Relaxed crystal structures

Li2EuNb2O7 (I4/mmm), relaxed in r2SCAN:
{"group": "I4/mmm", "cell": {"a": 3.95, "c": 18.115}, "sites": [["Li", "4d", 0, 0.5, 0.25], ["Eu", "2a", 0, 0, 0], ["Nb", "4e", 0, 0, 0.3846], ["O", "2b", 0, 0, 0.5], ["O", "4e", 0, 0, 0.2813], ["O", "8g", 0, 0.5, 0.1026]]}

EuB4O7 (P1), relaxed in r2SCAN:
{"group": "P1", "cell": {"a": 4.342, "b": 4.737, "c": 5.409, "alpha": 84.02, "beta": 79.3, "gamma": 93.79}, "sites": [["Eu", "1a", 0, 0, 0], ["B", "1a", 0.5187, 0.3496, 0.3496], ["B", "1a", -0.0171, 0.5762, 0.4817], ["B", "1a", 0.5269, 0.8473, 0.5631], ["B", "1a", 0.5925, 0.4741, 0.8882], ["O", "1a", 0.464, 0.2781, 0.0957], ["O", "1a", -0.1437, 0.4243, 0.3006], ["O", "1a", 0.3405, 0.6141, 0.4194], ["O", "1a", -0.1449, -0.1483, 0.4712], ["O", "1a", 0.4032, 0.1152, 0.5445], ["O", "1a", -0.1253, 0.4288, 0.7457], ["O", "1a", 0.4485, 0.7154, 0.8334]]}
